Relaxed structures from a DFT study of Zr(NMe2)4 adsorbed on amorphous SiO2 with 4.1 Si-CH3 per nm²

They can include metastable forms and reference structures, such as a clean host or a free molecule. Learned potentials proposed many of the starting structures, and made any amorphous part.

A slab (C14H48N4O54Si29Zr), relaxed in r2SCAN+rVV10 with the first 34 atoms held:
150
Lattice="12.0481 0 0 -0.1842 12.0409 0 0 0 35" pbc="T T F"
H 6.495 8.504 5
H 1.397 2.37 5.221
H 5.891 4.253 5.189
H 11.44 11.547 5.236
O 0.269 11.591 5.618
O 0.771 2.226 5.933
O 8.161 3.645 6.092
H 10.633 4.226 6.212
Si 6.606 3.958 6.436
Si 6.571 8.685 6.449
Si 0.771 0.764 6.654
O 7.192 10.182 6.744
H 2.94 4.14 6.884
Si 9.444 3.98 7.027
O 5.941 2.668 7.147
O 7.549 7.546 7.092
O 5.076 8.57 7.086
O 2.237 0.405 7.21
O 6.488 5.182 7.481
O 9.145 0.083 7.704
O 11.695 0.874 7.784
O 9.067 5.368 7.81
O 3.884 10.753 7.875
O 9.703 2.679 7.951
Si 7.654 6.183 7.968
Si 7.948 10.878 8
Si 3.326 0.06 8.346
Si 10.2 1.178 8.301
Si 4.285 9.267 8.312
O 8.806 9.659 8.647
O 2.967 8.441 8.835
O 6.863 11.426 9.101
O 5.329 9.28 9.562
O 2.308 11.819 9.685
Si 2.995 4.304 8.334
O 2.985 5.897 8.485
O 4.469 1.165 8.659
Si 5.356 2.519 8.666
O 4.364 3.744 8.985
O 1.775 3.621 9.159
O 7.332 6.455 9.527
Si 2.848 7.032 9.595
O 6.511 2.626 9.815
O 10.329 1.081 9.901
Si 9.223 9.487 10.204
O 1.416 6.831 10.335
O 10.702 10.051 10.436
O 11.706 3.266 10.576
O 4.144 7.031 10.585
Si 1.276 3.339 10.677
O 9.044 7.976 10.717
Si 7.102 11.454 10.712
O 9.016 3.139 10.82
Si 10.438 2.329 10.931
Si 4.983 8.398 10.918
Si 7.569 2.409 11.027
Si 7.708 7.085 10.964
Si 2.026 0.323 11.13
O 7.915 0.84 11.067
O 8.204 10.358 11.094
O 1.977 1.959 11.211
O 0.337 11.866 11.351
O 6.425 7.954 11.514
O 1.649 4.603 11.66
Si 11.46 10.615 11.744
O 5.882 11.213 11.744
Si 1.162 6.162 11.797
O 3.973 9.249 11.854
O 8.074 5.984 12.066
O 0.348 9.368 12.176
O 2.792 11.667 12.248
O 10.738 1.767 12.403
O 11.713 6.212 12.428
O 7.053 2.73 12.539
O 1.948 7.201 12.797
Si 3.381 10.31 12.933
O 10.421 11.192 12.866
H 10.421 4.303 13.157
H 8.954 3.417 13.294
Si 1.159 8.555 13.315
Si 5.994 11.187 13.406
Si 10.32 0.651 13.503
Si 8.582 5.817 13.617
H 4.27 3.303 13.71
C 9.504 4.225 13.741
H 7.088 9.063 13.733
H 8.309 10.325 13.709
O 8.758 0.963 13.84
H 2.51 3.241 13.823
O 6.212 0.671 13.92
Si 7.351 1.811 13.894
O 2.264 9.583 13.864
Si 11.327 6.645 13.997
O 9.731 6.938 14.007
O 4.562 10.665 13.95
H 3.354 4.774 14.095
C 7.307 10.082 14.054
C 3.406 3.695 14.272
H 6.319 5.355 14.409
O 0.046 8.053 14.369
H 6.718 7.064 14.58
C 7.108 6.051 14.703
H 0.355 0.731 14.781
H 9.773 3.961 14.763
H -0.002 4.396 14.803
C 11.341 0.835 15.019
H 3.526 7.438 15.08
H 7.288 10.108 15.146
C -0.055 5.408 15.202
H 2.632 1.478 15.526
H 4.401 1.487 15.506
H 11.19 1.813 15.481
C 7.143 2.736 15.466
H 6.145 3.183 15.519
H 0.958 5.716 15.482
N 3.492 3.407 15.684
H 7.876 3.508 15.671
H 11.092 0.069 15.757
H 7.323 5.901 15.762
H 4.675 6.303 15.789
C 3.521 1.979 15.942
C 3.942 7.087 16.035
H 11.404 5.381 16.122
H 7.201 1.993 16.267
H 4.508 7.92 16.48
H 1.436 8.013 16.545
H 0.889 2.964 16.936
N 2.931 6.566 16.933
H 3.522 1.776 17.021
Zr 3.372 4.619 17.355
C 1.989 7.564 17.381
H 2.496 8.385 17.911
C 0.814 3.032 18.025
H 1.265 7.114 18.063
H 5.435 2.579 18.305
H 11.872 3.449 18.267
H 0.838 2.006 18.426
H 6.92 3.534 18.388
N 5.12 4.652 18.469
N 1.885 3.847 18.557
H 6.753 5.988 18.665
C 5.887 3.464 18.765
H 5.145 6.722 18.808
C 5.73 5.831 19.044
H 5.949 3.278 19.849
C 1.834 3.931 20
H 5.805 5.758 20.14
H 0.9 4.398 20.347
H 2.668 4.526 20.379
H 1.891 2.936 20.47

A slab (C14H48N4O54Si29Zr), relaxed in r2SCAN+rVV10 with the first 34 atoms held:
150
Lattice="12.0481 0 0 -0.1842 12.0409 0 0 0 35" pbc="T T F"
H 6.495 8.504 5
H 1.397 2.37 5.221
H 5.891 4.253 5.189
H 11.44 11.547 5.236
O 0.269 11.591 5.618
O 0.771 2.226 5.933
O 8.161 3.645 6.092
H 10.633 4.226 6.212
Si 6.606 3.958 6.436
Si 6.571 8.685 6.449
Si 0.771 0.764 6.654
O 7.192 10.182 6.744
H 2.94 4.14 6.884
Si 9.444 3.98 7.027
O 5.941 2.668 7.147
O 7.549 7.546 7.092
O 5.076 8.57 7.086
O 2.237 0.405 7.21
O 6.488 5.182 7.481
O 9.145 0.083 7.704
O 11.695 0.874 7.784
O 9.067 5.368 7.81
O 3.884 10.753 7.875
O 9.703 2.679 7.951
Si 7.654 6.183 7.968
Si 7.948 10.878 8
Si 3.326 0.06 8.346
Si 10.2 1.178 8.301
Si 4.285 9.267 8.312
O 8.806 9.659 8.647
O 2.967 8.441 8.835
O 6.863 11.426 9.101
O 5.329 9.28 9.562
O 2.308 11.819 9.685
Si 2.994 4.304 8.334
O 2.982 5.897 8.486
O 4.469 1.165 8.659
Si 5.355 2.519 8.666
O 4.364 3.744 8.985
O 1.774 3.619 9.158
O 7.329 6.457 9.525
Si 2.846 7.033 9.596
O 6.51 2.624 9.815
O 10.329 1.084 9.901
Si 9.224 9.488 10.204
O 1.414 6.83 10.337
O 10.702 10.053 10.443
O 11.706 3.268 10.577
O 4.144 7.03 10.584
Si 1.277 3.337 10.676
O 9.046 7.977 10.714
Si 7.102 11.454 10.711
O 9.013 3.14 10.82
Si 10.437 2.332 10.931
Si 4.984 8.396 10.917
Si 7.567 2.409 11.029
Si 7.71 7.086 10.961
Si 2.027 0.321 11.131
O 7.914 0.84 11.071
O 8.204 10.357 11.094
O 1.976 1.956 11.209
O 0.339 11.863 11.359
O 6.426 7.952 11.514
O 1.656 4.601 11.658
O 5.882 11.21 11.743
Si 1.165 6.159 11.8
Si 11.455 10.617 11.754
O 3.974 9.247 11.854
O 8.084 5.981 12.056
O 0.335 9.368 12.196
O 2.794 11.664 12.249
O 10.735 1.773 12.404
O 11.721 6.198 12.446
O 7.048 2.73 12.539
O 1.95 7.203 12.794
Si 3.384 10.307 12.934
O 10.414 11.201 12.872
H 10.42 4.292 13.188
H 8.934 3.434 13.289
Si 1.16 8.552 13.323
Si 5.998 11.183 13.404
Si 10.318 0.663 13.509
Si 8.584 5.828 13.61
H 3.82 3.13 13.692
H 7.105 9.064 13.723
H 8.316 10.335 13.71
C 9.49 4.228 13.753
O 6.213 0.667 13.917
O 8.758 0.98 13.854
Si 7.343 1.815 13.898
H 2.08 2.931 13.927
O 2.269 9.579 13.867
O 4.566 10.659 13.95
Si 11.327 6.639 14.01
O 9.733 6.949 14
C 7.315 10.083 14.05
H 2.826 4.517 14.175
C 2.972 3.444 14.322
H 6.334 5.34 14.389
O 0.059 8.039 14.386
H 6.682 7.062 14.522
C 7.099 6.065 14.676
H 0.359 0.713 14.772
H 9.732 3.956 14.778
H -0.044 4.386 14.856
C 11.35 0.847 15.017
H 3.427 7.148 15.026
H 7.293 10.104 15.142
C 11.955 5.405 15.238
H 4.305 1.364 15.382
H 11.229 1.838 15.46
C 7.104 2.743 15.466
H 6.081 3.127 15.522
H 0.918 5.7 15.536
H 2.57 1.116 15.624
H 4.551 5.933 15.634
N 3.185 3.142 15.717
H 7.789 3.563 15.653
H 7.307 5.947 15.74
H 11.087 0.102 15.77
C 3.431 1.729 15.936
C 3.908 6.772 15.94
H 11.348 5.4 16.148
H 7.212 2.018 16.278
H 4.575 7.563 16.317
H 1.507 7.843 16.604
N 2.952 6.335 16.936
H 3.599 1.522 17
Zr 3.234 4.358 17.378
C 2.099 7.395 17.415
H 0.869 2.163 17.487
H 5.844 6.03 17.924
H 2.682 8.206 17.876
H 7.045 4.727 18.016
H 1.403 7.009 18.163
N 5.042 4.146 18.39
C 0.773 2.63 18.469
C 6.111 5.114 18.458
H 11.792 3.012 18.561
N 1.748 3.681 18.622
H 6.255 2.426 18.67
H 4.545 2.23 19.095
C 5.38 2.937 19.105
H 0.891 1.845 19.233
H 6.345 5.395 19.498
C 1.685 4.318 19.922
H 2.458 5.091 20.012
H 0.713 4.804 20.095
H 5.62 3.141 20.16
H 1.846 3.601 20.742

A slab (C14H48N4O54Si29Zr), relaxed in r2SCAN+rVV10 with the first 34 atoms held:
150
Lattice="12.0481 0 0 -0.1842 12.0409 0 0 0 35" pbc="T T F"
H 6.495 8.504 5
H 1.397 2.37 5.221
H 5.891 4.253 5.189
H 11.44 11.547 5.236
O 0.269 11.591 5.618
O 0.771 2.226 5.933
O 8.161 3.645 6.092
H 10.633 4.226 6.212
Si 6.606 3.958 6.436
Si 6.571 8.685 6.449
Si 0.771 0.764 6.654
O 7.192 10.182 6.744
H 2.94 4.14 6.884
Si 9.444 3.98 7.027
O 5.941 2.668 7.147
O 7.549 7.546 7.092
O 5.076 8.57 7.086
O 2.237 0.405 7.21
O 6.488 5.182 7.481
O 9.145 0.083 7.704
O 11.695 0.874 7.784
O 9.067 5.368 7.81
O 3.884 10.753 7.875
O 9.703 2.679 7.951
Si 7.654 6.183 7.968
Si 7.948 10.878 8
Si 3.326 0.06 8.346
Si 10.2 1.178 8.301
Si 4.285 9.267 8.312
O 8.806 9.659 8.647
O 2.967 8.441 8.835
O 6.863 11.426 9.101
O 5.329 9.28 9.562
O 2.308 11.819 9.685
Si 2.992 4.302 8.334
O 2.972 5.895 8.49
O 4.468 1.165 8.659
Si 5.354 2.52 8.666
O 4.363 3.746 8.984
O 1.772 3.611 9.154
O 7.329 6.457 9.525
Si 2.843 7.034 9.598
O 6.509 2.626 9.815
O 10.327 1.083 9.901
Si 9.224 9.487 10.204
O 1.412 6.839 10.342
O 10.703 10.048 10.443
O 11.704 3.268 10.578
O 4.144 7.029 10.583
Si 1.275 3.335 10.674
O 9.044 7.976 10.714
Si 7.102 11.453 10.711
O 9.012 3.139 10.822
Si 10.435 2.331 10.932
Si 4.982 8.396 10.916
Si 7.564 2.409 11.029
Si 7.708 7.085 10.961
Si 2.026 0.319 11.132
O 7.911 0.84 11.071
O 8.206 10.359 11.093
O 1.973 1.955 11.21
O 0.338 11.859 11.358
O 6.424 7.952 11.514
O 1.655 4.604 11.648
O 5.882 11.205 11.742
Si 1.164 6.16 11.801
Si 11.456 10.613 11.754
O 3.97 9.245 11.853
O 8.081 5.981 12.057
O 0.336 9.365 12.197
O 2.793 11.662 12.25
O 10.734 1.77 12.404
O 11.72 6.196 12.449
O 7.046 2.73 12.54
O 1.95 7.199 12.8
Si 3.382 10.305 12.934
O 10.414 11.197 12.87
H 10.42 4.292 13.189
H 8.935 3.43 13.293
Si 1.16 8.549 13.326
Si 5.997 11.179 13.403
Si 10.314 0.658 13.506
H 3.822 3.223 13.642
Si 8.583 5.826 13.611
H 7.104 9.061 13.725
H 8.315 10.33 13.712
O 8.753 0.975 13.849
C 9.49 4.228 13.754
O 6.211 0.664 13.915
Si 7.34 1.813 13.897
H 2.083 3.022 13.873
O 2.269 9.577 13.869
O 4.566 10.655 13.949
Si 11.325 6.639 14.012
O 9.731 6.948 14
C 7.314 10.08 14.051
H 2.832 4.6 14.16
C 2.975 3.523 14.28
H 6.333 5.338 14.4
O 0.058 8.039 14.388
H 6.681 7.061 14.525
C 7.1 6.064 14.68
H 0.349 0.711 14.78
H 9.732 3.958 14.78
H -0.047 4.387 14.867
C 11.339 0.843 15.019
H 3.471 7.216 15.071
H 7.29 10.101 15.143
C 11.952 5.408 15.245
H 4.295 1.408 15.29
H 2.558 1.168 15.522
H 11.212 1.834 15.459
C 7.103 2.739 15.466
H 6.083 3.134 15.519
H 0.914 5.707 15.54
N 3.186 3.186 15.666
H 7.795 3.552 15.657
H 7.313 5.95 15.745
H 4.574 5.977 15.669
H 11.072 0.099 15.772
C 3.422 1.767 15.851
C 3.93 6.811 15.985
H 11.344 5.407 16.154
H 7.2 2.012 16.278
H 4.594 7.587 16.397
H 1.514 7.869 16.611
H 3.589 1.533 16.909
N 2.951 6.353 16.947
H 0.815 2.23 17.28
Zr 3.206 4.364 17.355
C 2.086 7.404 17.427
H 2.658 8.204 17.919
H 5.85 5.956 17.991
H 7.006 4.612 18.07
H 1.372 7.003 18.15
C 0.683 2.649 18.279
H 11.707 3.051 18.344
N 4.981 4.091 18.408
N 1.673 3.668 18.531
C 6.079 5.021 18.509
H 6.133 2.326 18.666
H 0.749 1.824 19.006
H 4.412 2.176 19.063
C 5.269 2.855 19.1
H 6.309 5.273 19.557
C 1.569 4.232 19.86
H 0.6 4.729 20.021
H 2.352 4.982 20.025
H 5.499 3.029 20.164
H 1.682 3.468 20.643

A slab (C14H48N4O54Si29Zr), relaxed in r2SCAN+rVV10 with the first 34 atoms held:
150
Lattice="12.0481 0 0 -0.1842 12.0409 0 0 0 35" pbc="T T F"
H 6.495 8.504 5
H 1.397 2.37 5.221
H 5.891 4.253 5.189
H 11.44 11.547 5.236
O 0.269 11.591 5.618
O 0.771 2.226 5.933
O 8.161 3.645 6.092
H 10.633 4.226 6.212
Si 6.606 3.958 6.436
Si 6.571 8.685 6.449
Si 0.771 0.764 6.654
O 7.192 10.182 6.744
H 2.94 4.14 6.884
Si 9.444 3.98 7.027
O 5.941 2.668 7.147
O 7.549 7.546 7.092
O 5.076 8.57 7.086
O 2.237 0.405 7.21
O 6.488 5.182 7.481
O 9.145 0.083 7.704
O 11.695 0.874 7.784
O 9.067 5.368 7.81
O 3.884 10.753 7.875
O 9.703 2.679 7.951
Si 7.654 6.183 7.968
Si 7.948 10.878 8
Si 3.326 0.06 8.346
Si 10.2 1.178 8.301
Si 4.285 9.267 8.312
O 8.806 9.659 8.647
O 2.967 8.441 8.835
O 6.863 11.426 9.101
O 5.329 9.28 9.562
O 2.308 11.819 9.685
Si 2.995 4.303 8.335
O 2.984 5.897 8.484
O 4.469 1.165 8.659
Si 5.356 2.518 8.666
O 4.365 3.744 8.985
O 1.776 3.621 9.163
O 7.33 6.457 9.527
Si 2.85 7.032 9.596
O 6.511 2.623 9.814
O 10.334 1.082 9.9
Si 9.224 9.485 10.203
O 1.422 6.827 10.341
O 10.703 10.049 10.437
O 11.706 3.27 10.58
O 4.148 7.03 10.583
Si 1.277 3.338 10.681
O 9.046 7.974 10.715
Si 7.104 11.452 10.712
O 9.016 3.137 10.817
Si 10.439 2.33 10.932
Si 4.985 8.398 10.917
Si 7.57 2.406 11.026
Si 7.707 7.087 10.963
Si 2.028 0.32 11.132
O 7.919 0.838 11.064
O 8.204 10.354 11.093
O 1.97 1.955 11.215
O 0.346 11.847 11.365
O 6.426 7.958 11.515
O 1.656 4.599 11.666
O 5.886 11.214 11.748
Si 1.174 6.16 11.805
Si 11.457 10.603 11.752
O 3.974 9.247 11.854
O 8.069 5.986 12.066
O 0.322 9.345 12.197
O 2.805 11.671 12.244
O 10.739 1.764 12.402
O 11.727 6.208 12.442
O 7.054 2.723 12.537
O 1.962 7.201 12.8
Si 3.385 10.312 12.929
O 10.415 11.188 12.867
H 10.415 4.31 13.137
H 8.935 3.44 13.26
Si 1.163 8.546 13.326
Si 5.996 11.189 13.41
Si 10.321 0.649 13.502
Si 8.583 5.827 13.616
C 9.499 4.23 13.723
H 8.308 10.314 13.693
O 8.759 0.959 13.841
H 4.403 3.648 13.792
H 7.077 9.062 13.773
O 6.21 0.672 13.928
Si 7.353 1.808 13.895
O 2.26 9.593 13.855
H 2.665 3.868 13.999
Si 11.329 6.64 14.006
O 9.736 6.95 13.997
O 4.563 10.661 13.951
C 7.311 10.088 14.061
H 3.76 5.245 14.21
C 3.645 4.173 14.398
O 0.076 8.026 14.4
H 6.34 5.339 14.495
H 6.703 7.06 14.567
H 9.767 3.94 14.736
C 7.124 6.064 14.72
H 0.361 0.694 14.772
H 0.019 4.389 14.783
C 11.351 0.827 15.014
H 4.398 7.888 14.979
C 11.929 5.377 15.221
H 7.312 10.144 15.153
H 4.265 1.829 15.469
H 11.228 1.813 15.466
C 7.158 2.74 15.463
H 6.173 3.216 15.509
H 0.839 5.694 15.642
H 2.948 7.063 15.56
H 7.913 3.492 15.667
H 11.085 0.074 15.758
H 2.547 2.13 15.765
N 3.767 3.867 15.807
H 7.383 5.977 15.777
C 3.79 7.697 15.878
C 3.564 2.451 16.047
H 11.233 5.278 16.058
H 3.364 8.659 16.193
H 7.191 1.999 16.267
H 6.315 8.181 16.665
N 4.544 7.059 16.936
H 3.71 2.21 17.105
Zr 3.83 5.202 17.41
C 5.6 7.896 17.451
H 6.547 4.56 17.64
H 0.213 4.212 17.857
H 5.203 8.828 17.878
H 0.274 6.721 17.957
H 1.713 3.327 18.158
N 1.931 5.42 18.175
H 6.151 7.374 18.236
H 1.823 7.507 18.308
C 1.152 4.228 18.431
C 1.215 6.625 18.521
H 6.601 3.111 18.648
C 6.31 4.173 18.641
N 4.908 4.362 18.942
H 6.96 4.701 19.355
H 0.885 4.139 19.495
H 0.952 6.648 19.59
C 4.546 3.862 20.245
H 4.735 2.78 20.336
H 3.486 4.039 20.436
H 5.119 4.356 21.044

A slab (C14H48N4O54Si29Zr), relaxed in r2SCAN+rVV10 with the first 34 atoms held:
150
Lattice="12.0481 0 0 -0.1842 12.0409 0 0 0 35" pbc="T T F"
H 6.495 8.504 5
H 1.397 2.37 5.221
H 5.891 4.253 5.189
H 11.44 11.547 5.236
O 0.269 11.591 5.618
O 0.771 2.226 5.933
O 8.161 3.645 6.092
H 10.633 4.226 6.212
Si 6.606 3.958 6.436
Si 6.571 8.685 6.449
Si 0.771 0.764 6.654
O 7.192 10.182 6.744
H 2.94 4.14 6.884
Si 9.444 3.98 7.027
O 5.941 2.668 7.147
O 7.549 7.546 7.092
O 5.076 8.57 7.086
O 2.237 0.405 7.21
O 6.488 5.182 7.481
O 9.145 0.083 7.704
O 11.695 0.874 7.784
O 9.067 5.368 7.81
O 3.884 10.753 7.875
O 9.703 2.679 7.951
Si 7.654 6.183 7.968
Si 7.948 10.878 8
Si 3.326 0.06 8.346
Si 10.2 1.178 8.301
Si 4.285 9.267 8.312
O 8.806 9.659 8.647
O 2.967 8.441 8.835
O 6.863 11.426 9.101
O 5.329 9.28 9.562
O 2.308 11.819 9.685
Si 3.003 4.307 8.335
O 3.02 5.902 8.488
O 4.475 1.158 8.659
Si 5.363 2.512 8.67
O 4.364 3.732 8.991
O 1.768 3.65 9.161
O 7.336 6.441 9.528
Si 2.851 7.033 9.597
O 6.518 2.613 9.825
O 10.364 1.1 9.9
Si 9.217 9.48 10.202
O 1.419 6.811 10.33
O 10.694 10.053 10.423
O 11.705 3.296 10.602
O 4.131 7.052 10.608
Si 1.275 3.356 10.678
O 9.059 7.963 10.703
Si 7.111 11.462 10.717
O 9.029 3.141 10.847
Si 5.002 8.398 10.919
O 7.992 0.829 11.004
Si 10.455 2.331 10.952
Si 7.592 2.383 11.024
Si 7.725 7.074 10.958
Si 2.021 0.334 11.119
O 8.172 10.324 11.092
O 1.958 1.962 11.185
O 0.346 11.847 11.358
O 6.441 7.942 11.497
O 1.677 4.6 11.676
Si 11.468 10.592 11.73
Si 1.189 6.159 11.807
O 5.916 11.332 11.811
O 4.072 9.291 11.896
O 8.084 5.992 12.078
O 0.348 9.337 12.151
O 2.819 11.692 12.212
O 10.768 1.752 12.42
O 7.062 2.635 12.541
O 11.75 6.204 12.459
O 1.986 7.214 12.778
O 10.426 11.158 12.848
Si 3.399 10.356 12.912
H 4.677 2.015 13.004
H 3.232 3.007 13.125
H 10.388 4.337 13.195
H 8.891 3.496 13.294
Si 1.185 8.557 13.296
H 7.123 9.057 13.371
Si 10.344 0.612 13.499
Si 6.035 11.19 13.473
Si 8.585 5.888 13.639
C 4.07 2.593 13.696
H 8.314 10.291 13.722
O 8.772 0.904 13.794
C 9.465 4.272 13.772
O 2.281 9.611 13.813
Si 7.412 1.797 13.932
C 7.301 9.965 13.945
H 4.671 3.461 14.026
Si 11.35 6.666 14.014
O 9.762 6.993 13.989
O 4.529 10.775 13.988
O 6.275 0.643 14.114
H 6.251 5.691 14.437
O 0.101 8.058 14.379
H 1.58 2.351 14.493
H 6.895 7.316 14.644
C 7.138 6.255 14.73
N 3.597 1.791 14.804
H 9.711 3.983 14.79
H 0.286 0.413 14.937
H -0.067 4.412 14.886
H 7.214 9.747 15.007
C 11.289 0.703 15.069
H 7.089 3.876 15.219
C 2.351 2.365 15.282
C 11.955 5.436 15.257
C 7.328 2.842 15.44
H 11.268 1.701 15.51
H 0.924 5.716 15.54
H 2.466 3.42 15.585
H 10.841 0.008 15.785
H 7.35 6.056 15.782
H 8.265 2.816 15.997
Zr 4.402 0.333 16.115
H 1.954 1.82 16.142
H 6.545 2.45 16.095
H 11.35 5.457 16.166
H 2.761 9.6 16.157
H 4.407 3.554 16.538
H 1.115 10.076 16.549
H 8.019 10.972 16.558
N 5.903 11.17 16.643
H 7.596 0.591 16.663
H 6.451 9.121 16.799
H 4.715 9.438 16.846
C 2.158 10.127 16.898
C 7.229 11.61 16.995
N 2.601 11.493 17.072
C 5.684 9.835 17.154
C 4.606 3.195 17.547
N 4.802 1.765 17.555
H 0.914 0.179 17.754
H 2.213 9.563 17.843
H 5.499 3.722 17.924
C 1.968 0.111 18.071
H 7.392 11.592 18.087
H 3.767 3.501 18.194
H 2.33 1.12 18.267
H 5.721 9.795 18.257
H 5.338 0.238 18.9
C 5.222 1.323 18.873
H 1.794 11.598 19.022
H 6.18 1.779 19.168
H 4.483 1.603 19.64
